Relaxed structures: amorphous Hf83Ba17 oxynitride with 50% N

A learned potential made each cell by melting and quenching, and DFT then relaxed it at 0 K.

A cell of the glass, with its volume free (Ba7Hf34N30O30), relaxed in r2SCAN+rVV10:
101
Lattice="11.2978 0 0 0 11.2978 0 0 0 11.2978" pbc="T T T"
O 9.604 2.511 0.041
Hf 3.164 10.314 0.213
Hf 4.173 7.212 0.428
N 6.986 3.988 0.463
O 11.165 4.794 0.734
Hf 9.998 6.537 0.732
O 2.158 6.661 0.813
O 10.304 11.205 0.806
N 6.919 9.298 0.938
N 1.32 10.074 0.882
Hf 7.829 2.325 1.206
Hf 1.03 3.16 1.312
Hf 5.996 11.258 1.408
N 10.566 8.363 1.499
Hf 8.85 9.764 1.648
N 3.908 0.251 1.707
N 5.646 6.523 1.663
N 3.677 8.724 1.838
N 2.898 3.418 1.958
Hf 7.09 5.219 2.098
Hf 1.406 8.086 2.082
O 8.049 0.261 2.432
N 5.935 1.986 2.364
O 8.932 5.972 2.351
Hf 0.51 11.198 2.45
N 11.252 2.007 2.816
Hf 6.004 8.295 2.791
Hf 3.831 1.934 2.941
O 8.458 3.067 3.073
N 8.043 8.796 3.34
O 1.061 6.775 3.505
O 1.363 9.542 3.533
Hf 3.377 10.262 3.479
N 5.601 10.299 3.507
N 2.192 0.748 3.636
O 10.18 10.816 3.61
Hf 9.48 1.459 3.836
O 6.345 4.651 3.882
Ba 10.672 4.801 3.891
Ba 3.609 5.528 3.935
Hf 7.428 10.483 4.33
Hf 6.495 2.667 4.361
N 5.217 7.584 4.551
Ba 10.398 8.338 4.657
O 1.638 3.74 4.8
O 7.728 1.138 4.939
Hf 1.054 1.925 4.869
N 4.617 2.185 5.136
N 3.509 10.32 5.557
N 10.297 2.029 5.672
Hf 5.121 9.094 5.843
Ba 7.107 6.263 6.025
O 9.455 4.902 6.06
N 7.162 9.519 6.107
O 7.079 3.383 6.369
Hf 3.727 0.862 6.535
O 10.076 10.106 6.671
N 1.477 0.984 6.817
O 4.211 5.135 6.807
O 11.057 7.104 6.994
Hf 9.043 3.335 7.066
Ba 1.742 4.448 7.187
Hf 10.771 0.611 7.303
Ba 1.604 9.027 7.321
Hf 5.295 3.515 7.495
N 4.517 8.272 7.57
Hf 8.337 9.695 7.655
O 5.139 11.278 7.784
N 3.554 2.415 8.151
O 2.371 6.702 8.254
O 8.501 7.804 8.305
O 8.405 0.377 8.443
Hf 4.418 6.451 8.472
N 10.373 2.21 8.571
N 6.066 5.21 8.568
Hf 10.116 6.572 8.576
N 9.163 4.595 8.809
O 6.426 2.608 9.02
Hf 1.873 1.243 9.063
Hf 4.624 9.613 9.065
O 6.765 9.773 9.07
Hf 6.539 0.641 9.334
O 0.462 5.156 9.279
N 11.236 11.03 9.254
N 2.892 10.901 9.445
Hf 7.479 4.846 9.932
Hf 10.72 3.564 9.997
Hf 1.674 6.542 10.099
N 11.202 7.615 10.083
O 5.477 7.742 10.11
Hf 9.538 0.707 10.279
O 3.665 5.685 10.299
O 3.13 8.477 10.308
Hf 7.402 8.375 10.477
O 9.079 9.682 10.583
N 1.274 2.493 10.701
O 5.176 10.997 10.729
N 8.371 6.541 10.823
Hf 11.163 9.576 10.785
Ba 4.319 3.223 10.969
N 7.511 0.824 11.138

A cell of the glass, with its volume free (Ba7Hf34N30O30), relaxed in r2SCAN+rVV10:
101
Lattice="11.3007 0 0 0 11.3007 0 0 0 11.3007" pbc="T T T"
Ba 0.99 1.464 0.348
Hf 3.149 4.721 0.264
N 9.053 4.453 0.442
N 7.18 6.898 0.38
O 3.181 11.25 0.377
Hf 5.281 7.693 0.505
O 10.52 10.295 0.64
O 10.659 7.335 0.675
O 5.247 9.779 0.891
Hf 6.94 4.797 1.15
Ba 7.614 0.379 1.29
O 2.573 3.154 1.433
Hf 8.851 7.389 1.63
Hf 3.2 9.626 1.673
N 1.242 8.884 1.815
O 2.225 5.639 2.007
O 8.391 9.29 2.017
O 4.231 7.822 2.342
Ba 4.352 1.665 2.37
N 11.123 2.755 2.437
Hf 9.619 4.121 2.36
N 5.317 4.956 2.413
Hf 10.417 9.869 2.626
Hf 0.894 7.118 2.791
N 7.883 3.212 2.93
N 8.31 5.902 2.954
O 0.715 11.071 2.963
Hf 1.537 3.848 3.068
O 3.776 10.636 3.217
N 10.309 7.97 3.422
Hf 3.851 6.038 3.573
O 6.407 0.774 3.754
Hf 0.016 1.321 3.85
N 11.21 5.223 3.768
Ba 6.082 9.413 3.906
N 9.469 0.194 4.016
N 1.999 2.019 4.002
Hf 6.801 4.93 4.241
N 2.061 7.191 4.442
Hf 7.904 1.833 4.474
Hf 9.766 6.37 4.609
N 2.687 4.496 4.846
N 5.181 5.901 5.045
Ba 2.257 9.829 5.023
O 6.661 3.239 5.472
N 8.104 5.668 5.804
Hf 1.276 5.799 5.83
O 0.072 1.267 5.937
Hf 2.027 2.543 5.914
O 6.413 8.026 5.995
O 4.611 9.973 6.026
Ba 5.063 1.129 6.129
O 9.138 2.702 6.067
Hf 9.615 11.084 6.151
O 7.683 0.381 6.268
O 9.453 9.13 6.394
N 10.766 6.793 6.507
O 2.644 0.75 6.638
Hf 4.297 5.197 6.738
Hf 8.081 7.558 6.841
O 0.694 3.795 6.862
O 0.613 10.085 7.067
Hf 7.795 3.994 7.206
O 3.523 3.22 7.266
Hf 5.301 8.867 7.483
Hf 10.503 2.451 7.559
N 2.375 5.729 7.603
Hf 11 8.45 7.744
N 4.573 6.95 7.958
N 7.246 9.481 7.954
N 9.7 0.523 8.131
N 5.823 4.475 8.07
Hf 1.754 11.248 8.217
Hf 7.363 0.264 8.402
N 7.332 2.329 8.52
N 9.47 3.849 8.606
O 3.274 10 8.577
O 1.092 1.972 8.722
Hf 2.09 3.888 8.683
N 7.818 6.779 8.681
N 5.379 0.561 9.229
O 1.042 7.875 9.197
Hf 5.942 6.134 9.252
Hf 2.864 6.944 9.346
Hf 5.495 2.708 9.39
N 9.893 8.856 9.486
Hf 7.708 8.655 9.711
Ba 10.352 5.945 9.791
N 5.567 8.581 9.885
O 0.774 10.66 9.949
Hf 9.977 10.922 9.965
O 3.532 3.273 10.055
N 1.759 5.263 10.227
O 7.944 10.706 10.245
Hf 8.538 3.03 10.273
Hf 4.417 10.344 10.258
N 4.407 6.127 10.734
O 9.551 1.466 10.944
O 2.848 8.567 10.968
N 6.506 3.306 11.058
Hf 0.62 8.831 11.11

A cell of the glass, with its volume free (Ba7Hf34N30O30), relaxed in r2SCAN+rVV10:
101
Lattice="11.4536 0 0 0 11.4536 0 0 0 11.4536" pbc="T T T"
Hf 8.5 2.138 0.041
Hf 11.343 0.576 0.189
N 7.057 3.832 0.156
N 9.762 5.707 0.205
O 0.662 7.377 0.28
Hf 8.757 10.275 0.351
N 4.485 1.911 0.491
Hf 6.007 5.681 0.577
O 5.23 7.783 0.671
Hf 5.561 0.089 1.002
N 1.228 4.273 1.007
N 10.28 2.456 1.077
O 7.518 0.742 1.198
N 1.643 1.404 1.337
N 4.253 4.986 1.318
Ba 2.054 9.308 1.27
Hf 3.118 3.247 1.449
Hf 8.9 7.296 1.352
N 10.522 10.584 1.467
O 7.852 9.085 1.765
Hf 0.473 6.052 1.857
O 7.229 6.309 1.999
Hf 0.304 2.821 2.393
Hf 5.956 8.589 2.501
O 2.158 6.799 2.62
N 5.228 10.456 2.65
N 10.347 7.402 2.868
Ba 7.805 3.797 3.263
Hf 3.788 5.697 3.271
Hf 10.545 9.552 3.264
N 3.132 3.213 3.42
N 0.036 4.801 3.534
O 4.749 7.424 3.741
O 0.979 9.726 3.699
Ba 2.474 0.424 3.915
O 5.667 5.001 4.141
O 7.14 8.337 4.08
N 0.272 2.113 4.34
Hf 10.413 6.162 4.655
O 9.502 10.135 4.77
Ba 6.985 10.896 4.914
Hf 4.563 3.419 4.995
O 6.446 2.571 5.083
Hf 1.371 3.959 5.073
N 3.022 5.089 5.129
Hf 6.571 6.815 5.142
Ba 2.342 8.112 5.12
N 8.444 5.787 5.299
O 3.784 1.645 5.791
O 11.439 7.23 6.003
O 4.319 10.024 5.987
Hf 10.881 2.239 6.201
N 11.01 4.574 6.293
O 5.168 6.548 6.646
O 6.846 8.436 6.62
N 8.847 2.573 6.863
N 1.416 2.678 6.975
O 4.941 3.801 7.004
Hf 8.994 4.75 7.044
Hf 6.773 2.574 7.124
Ba 9.453 8.956 7.109
Hf 4.086 0.237 7.174
N 6.072 0.654 7.185
Hf 4.929 8.535 7.296
N 10.892 0.717 7.568
O 2.873 8.24 7.588
O 2.138 10.884 7.642
Hf 0.332 5.971 7.72
Hf 3.187 3.514 7.983
O 2.193 5.257 7.969
N 7.284 4.487 8.191
O 8.42 10.95 8.281
Hf 1.229 1.16 8.381
Hf 5.628 5.63 8.457
N 9.698 6.06 8.55
Hf 9.353 1.32 8.719
O 0.286 8.025 8.724
O 4.939 10.12 8.678
N 3.449 1.563 8.936
Hf 1.83 9.293 8.877
Hf 6.665 11.311 8.967
O 5.067 7.548 9.105
N 7.021 1.768 9.531
N 4.455 4.357 9.568
O 0.417 5.332 9.754
N 9.467 3.199 9.872
Hf 8.435 4.994 10.033
N 0.841 2.092 10.184
O 6.762 6.181 10.229
Hf 10.659 7.138 10.333
O 2.91 8.569 10.35
O 1.259 10.914 10.35
Hf 5.565 2.895 10.463
Hf 4.887 9.047 10.542
N 9.502 0.449 10.648
Ba 2.729 6.062 10.58
Hf 11.291 3.723 10.827
Hf 2.874 0.895 10.924
O 6.599 10.316 10.92
N 9.316 8.456 11.067
N 3.979 10.725 11.378

A cell of the glass, with its volume free (Ba7Hf34N30O30), relaxed in r2SCAN+rVV10:
101
Lattice="11.4145 0 0 0 11.4145 0 0 0 11.4145" pbc="T T T"
O 3.669 5.056 0.094
O 5.153 8.245 0.373
Hf 0.273 9.9 0.443
O 3.599 10.907 0.549
Ba 10.013 5.235 0.711
Hf 10.281 1.386 0.977
O 8.244 1.541 1.111
Hf 2.19 1.093 1.188
Ba 6.266 6.021 1.264
Hf 3.541 8.931 1.277
O 9.871 10.742 1.252
Hf 2.141 5.369 1.455
O 1.947 3.232 1.691
O 10.778 8.461 1.807
O 4.864 3.214 1.875
N 2.741 7.209 2.12
Ba 6.036 0.716 2.24
O 0.412 0.933 2.282
O 1.671 9.715 2.3
O 7.362 9.909 2.289
O 10.312 2.953 2.413
O 0.404 5.86 2.625
O 8.245 7.626 2.874
Hf 9.282 9.517 2.873
N 3.149 0.895 3.028
Hf 0.87 7.887 3.028
Hf 3.328 2.995 3.245
N 4.486 9.241 3.214
N 7.575 4.502 3.403
N 2.857 5.053 3.679
Hf 6.366 8.803 3.864
Hf 9.18 3.217 3.976
Hf 3.767 6.932 4.05
Hf 2.961 10.557 4.064
O 10.193 10.941 4.075
Hf 0.277 1.221 4.239
Hf 8.216 6.207 4.243
N 5.945 6.762 4.183
Hf 0.784 4.75 4.34
N 7.522 1.859 4.417
O 1.457 2.871 4.618
N 10.748 8.002 4.641
Hf 6.318 3.46 4.717
O 2.179 8.224 4.674
O 8.039 9.832 4.671
O 4.513 2.718 4.814
N 9.993 5.023 4.833
N 1.202 11.145 5.182
Hf 8.637 0.419 5.373
N 10.098 1.92 5.368
Hf 11.208 9.722 5.64
N 3.696 10.891 5.905
N 0.986 5.756 6.068
N 6.027 8.77 6.147
N 3.925 6.632 6.175
Hf 10.449 6.569 6.181
Hf 5.947 6.572 6.344
N 8.324 7.003 6.255
N 6.24 4.433 6.507
Ba 3.306 3.828 6.729
Hf 2.105 7.329 6.74
Hf 8.036 9.047 6.69
N 7.122 0.02 6.83
N 9.71 10.31 6.835
Hf 5.326 10.484 6.954
Hf 2.01 11.034 7.152
N 1.062 9.155 7.356
Ba 10.299 3.143 7.86
N 0.36 0.637 8.125
O 10.582 6.808 8.302
O 6.464 6.418 8.441
N 3.092 0.552 8.628
Hf 6.57 4.339 8.596
O 8.095 8.762 8.647
O 7.58 2.455 8.676
O 8.557 4.826 8.661
N 2.333 6.63 8.707
Hf 10.518 10.578 8.731
Hf 7.147 0.479 8.826
O 1.435 3.462 8.858
Hf 8.591 6.795 8.936
N 5.571 10.459 9.03
O 4.483 4.134 9.178
Ba 4.638 7.908 9.416
O 8.909 0.078 9.621
Hf 1.548 1.527 9.558
Hf 2.443 4.925 9.801
Hf 0.78 7.547 9.807
Hf 4.329 0.274 10.23
N 10.828 9.126 10.2
N 6.015 1.4 10.617
Hf 7.871 2.532 10.815
O 9.945 2.761 10.874
N 6.729 4.141 10.896
O 8.415 6.876 10.873
N 3.157 1.998 10.958
N 1.017 5.832 11.051
O 1.956 8.709 11.099
N 0.613 0.473 11.191
Hf 4.809 3.257 11.201
Ba 7.896 9.409 11.179

A cell of the glass, with its volume free (Ba7Hf34N30O30), relaxed in r2SCAN+rVV10:
101
Lattice="11.3955 0 0 0 11.3955 0 0 0 11.3955" pbc="T T T"
Ba 1.05 7.92 0.341
Hf 4.668 6.442 0.414
N 9.45 0.825 0.474
Hf 8.181 7.957 0.629
O 0.711 11.147 0.649
Ba 6.051 11.168 0.685
Hf 11.287 1.744 0.942
O 10.154 8.824 0.89
Hf 2.784 3.617 0.973
O 4.996 2.555 1.281
O 1.455 5.141 1.3
O 3.739 10.096 1.371
O 3.274 7.367 1.536
Ba 10.307 5.195 1.569
Hf 9.412 10.477 1.678
Hf 2.21 11.167 1.917
O 5.414 5.599 2.121
N 7.603 9.589 2.058
N 2.533 1.735 2.426
Ba 7.528 4.075 2.68
O 8.503 7.223 2.85
N 11.075 2.46 2.907
Hf 3.596 8.709 3.04
O 3.185 4.171 3.067
Hf 4.434 2.326 3.197
O 0.094 6.938 3.221
Hf 1.718 5.801 3.279
N 10.472 10.847 3.346
N 1.959 9.838 3.428
O 8.124 1.554 3.539
O 5.229 0.63 3.74
Hf 7.078 8.635 3.789
Hf 1.484 2.52 4
O 9.561 5.033 4.045
Hf 4.798 5.456 3.996
Hf 9.99 1.271 4.205
N 3.186 6.877 4.199
N 5.103 9.046 4.288
N 5.638 3.508 4.365
O 6.303 6.596 4.526
Hf 9.802 7.029 4.469
N 1.101 4.489 4.733
Hf 0.411 10.214 4.706
Hf 6.805 0.937 4.873
N 7.372 10.406 5.007
N 0.947 0.864 5.151
O 10.656 8.691 5.353
N 3.196 2.566 5.635
Hf 10.612 4.392 5.619
O 8.124 7.916 5.597
N 9.623 2.515 5.931
O 10.166 11.259 6.112
Hf 3.302 7.337 6.2
Hf 5.584 9.703 6.234
Hf 2.714 0.735 6.357
Hf 5.512 3.571 6.431
N 4.299 5.325 6.434
N 10.481 6.212 6.411
O 1.82 8.885 6.444
Hf 8.801 9.732 6.484
Hf 2.301 4.274 6.567
N 7.288 4.528 6.553
Hf 6.72 6.514 6.627
N 6.605 1.761 6.873
N 4.422 11.141 7.03
Hf 11.054 1.462 7.224
O 0.391 3.467 7.161
O 1.872 6.298 7.158
Hf 0.164 7.8 7.237
N 5.003 7.98 7.208
Hf 8.285 2.908 7.437
N 7.141 10.154 7.73
O 10.03 8.969 7.838
N 1.608 0.872 8.061
N 7.564 7.01 8.397
Hf 5.931 0.368 8.48
N 2.646 3.952 8.574
N 9.691 1.566 8.69
N 5.844 4.411 9.028
Hf 4.052 5.364 8.998
Ba 3.028 9.442 8.984
O 8.828 4.076 9.075
O 0.671 7.849 9.199
Ba 11.338 4.926 9.347
Hf 6.732 8.708 9.347
Hf 2.529 2.137 9.411
O 4.445 1.618 9.633
Hf 7.599 5.614 9.829
O 5.311 10.227 9.75
O 6.967 1.513 9.941
Ba 10.309 10.311 9.852
O 3.67 7.055 10.053
Hf 8.857 2.298 10.483
Hf 5.647 3.116 10.629
N 8.018 9.429 10.653
N 4.056 4.554 11.055
O 9.139 6.32 11.062
N 6.462 7.091 11.055
N 1.639 2.433 11.194
O 10.444 3.281 11.326
O 7.44 3.726 11.371

A cell of the glass, with its volume free (Ba7Hf34N30O30), relaxed in r2SCAN+rVV10:
101
Lattice="11.4027 0 0 0 11.4027 0 0 0 11.4027" pbc="T T T"
N 6.681 2.123 0.131
O 4.794 4.47 0.107
N 9.7 0.654 0.178
Hf 2.702 3.961 0.234
O 9.727 3.746 0.45
Hf 5.011 10.201 0.567
Hf 11.077 2.2 0.889
Ba 6.224 6.772 0.915
Hf 7.762 0.583 1.006
O 3.678 2.381 1.077
O 3.028 9.625 1.088
O 7.344 4.384 1.175
N 2.675 5.676 1.397
O 8.87 7.448 1.427
O 1.057 0.758 1.474
Hf 5.562 3.249 1.54
Hf 0.531 5.686 1.723
N 1.153 3.487 2.006
O 5.894 0.176 2.051
N 5.387 8.984 2.211
Ba 10.94 10.108 2.162
O 0.692 7.581 2.296
Hf 8.708 3.892 2.543
Hf 2.408 1.765 2.629
O 5.275 5.08 2.624
O 8.404 11.009 2.822
N 9.956 2.286 3.041
N 10.32 5.229 2.978
Hf 3.516 9.378 3.031
O 3.547 0.096 3.25
N 6.936 2.56 3.265
Hf 3.375 5.529 3.261
Hf 9.134 6.962 3.344
N 4.186 2.981 3.649
O 3.097 7.429 3.64
Hf 6.697 9.724 3.593
Hf 5.375 1.116 3.837
Hf 0.106 3.479 3.939
O 10.4 8.3 4.078
N 7.966 5.11 4.2
Hf 8.626 1.039 4.322
O 1.498 5.379 4.308
Hf 0.891 7.552 4.317
N 7.674 8.122 4.291
Hf 6.015 4.309 4.381
N 1.572 2.093 4.52
N 1.936 9.275 4.736
N 5.067 9.208 4.918
N 6.791 0.077 4.999
N 5.003 6.159 5.069
O 9.965 0.186 5.42
Hf 3.34 2.661 5.534
N 10.752 4.114 5.809
Hf 6.558 7.371 5.799
N 4.467 1.043 5.948
Hf 3.396 8.406 5.861
Hf 8.809 4.602 5.993
O 8.114 2.621 6.109
O 0.043 7.09 6.137
Ba 1.313 11.341 6.082
N 5.308 3.658 6.208
Hf 0.889 5.32 6.539
Hf 5.342 10.664 6.498
Ba 9.592 9.025 6.556
O 2.594 6.74 6.665
Hf 4.21 5.429 6.778
N 8.149 6.367 6.8
N 2.587 4.036 6.874
Hf 6.344 2.111 7.037
O 3.579 9.817 7.218
O 6.556 8.823 7.32
Ba 10.286 1.786 7.651
N 5.456 6.188 8.137
N 6.177 0.142 8.243
O 1.508 1.464 8.151
O 0.522 4.669 8.4
O 10.233 10.816 8.495
Hf 2.119 3.233 8.75
Hf 7.601 6.665 8.757
N 6.497 2.95 8.881
O 9.357 3.443 9.229
Hf 6.474 9.611 9.297
O 3.948 2.631 9.505
Hf 5.188 4.568 9.5
O 9.49 6.126 9.495
N 8.233 8.546 9.67
O 2.984 4.984 9.806
Hf 5.581 1.308 9.932
Hf 10.837 4.568 10.061
N 6.974 5.346 10.173
Hf 9.429 10.403 10.202
Ba 1.678 0.007 10.356
O 5.137 8.75 10.51
N 0.898 3.017 10.641
Hf 7.885 3.614 10.595
O 4.158 0.099 10.676
Ba 2.399 7.529 10.768
Hf 9.842 7.471 11.022
N 10.837 9.212 10.984
N 7.024 10.789 10.958
N 0.057 6.158 11.249
